Relaxed point defects in Au2Mg5 (P63/mmc)

Each is one defect in a periodic cell, named by the atoms that it adds and removes. Nearby atoms may have rearranged, and its site needn't be the most stable one. Unless it was free, the lattice is the bulk crystal's, which may come from another functional.

One Mg vacancy (Au24Mg59), relaxed in r2SCAN:
83
Lattice="8.6713 0 -8.5101 -4.3357 7.5096 -8.5101 4.3357 7.5096 8.5101" pbc="T T T"
Mg 4.336 7.51 -12.72
Mg 6.057 3.467 -10.59
Au 4.343 5.611 -10.617
Mg -0.026 8.04 -10.59
Au 2.688 8.453 -10.617
Au 5.976 8.465 -10.617
Mg 6.976 11.022 -10.59
Mg 1.81 6.044 -9.013
Mg 6.868 6.055 -9.013
Mg 4.329 10.43 -9.013
Mg 4.336 7.51 -8.5
Mg 4.334 4.596 -7.991
Mg 1.813 8.968 -7.991
Mg 6.86 8.965 -7.991
Mg 6.316 1.366 -7.947
Mg -1.975 8.866 -7.947
Mg 8.666 12.296 -7.947
Au 4.389 2.473 -6.433
Mg 1.704 4.024 -6.394
Mg 6.98 4.001 -6.412
Au 2.694 6.565 -6.377
Au 5.975 6.56 -6.377
Mg -0.025 6.974 -6.412
Mg 8.67 6.973 -6.394
Au 4.339 9.404 -6.377
Au -0.053 9.982 -6.433
Au 8.671 10.074 -6.433
Mg 2.633 11.531 -6.394
Mg 6.052 11.554 -6.412
Au 8.675 1.855 -6.344
Au -2.731 6.579 -6.344
Au 7.063 14.095 -6.344
Mg 2.564 1.469 -4.776
Mg 4.345 4.56 -4.767
Mg 1.776 8.976 -4.767
Mg 6.885 8.993 -4.767
Mg 10.453 8.995 -4.776
Mg -0.01 12.064 -4.776
Mg 6.136 1.466 -4.729
Mg -1.798 8.973 -4.729
Mg 8.67 12.09 -4.729
Mg 4.336 7.51 -4.255
Mg 0.002 2.929 -3.782
Mg 10.469 6.047 -3.782
Mg 2.536 13.553 -3.782
Mg 8.681 2.955 -3.734
Mg -1.782 6.024 -3.734
Mg 1.786 6.026 -3.743
Mg 6.895 6.043 -3.743
Mg 4.326 10.459 -3.743
Mg 6.107 13.55 -3.734
Au 1.608 0.924 -2.166
Au 11.403 8.441 -2.166
Au -0.004 13.164 -2.166
Mg 2.619 3.466 -2.098
Mg 6.038 3.488 -2.116
Au 0.001 4.945 -2.077
Au 8.724 5.037 -2.077
Au 4.333 5.615 -2.133
Mg 0.001 8.046 -2.116
Mg 8.696 8.045 -2.098
Au 2.697 8.459 -2.133
Au 5.978 8.454 -2.133
Mg 1.692 11.018 -2.098
Mg 6.967 10.995 -2.116
Au 4.283 12.546 -2.077
Mg 0.006 2.723 -0.563
Mg 10.646 6.153 -0.563
Mg 2.355 13.653 -0.563
Mg 1.811 6.055 -0.52
Mg 6.858 6.051 -0.52
Mg 4.338 10.423 -0.52
Mg 4.336 7.51 -0.01
Mg 4.342 4.589 0.502
Mg 1.803 8.964 0.502
Mg 6.861 8.975 0.502
Mg 1.696 3.997 2.08
Au 2.695 6.554 2.107
Au 5.984 6.567 2.107
Mg 8.697 6.979 2.08
Au 4.328 9.408 2.107
Mg 2.614 11.552 2.08
Mg 4.336 7.51 4.209
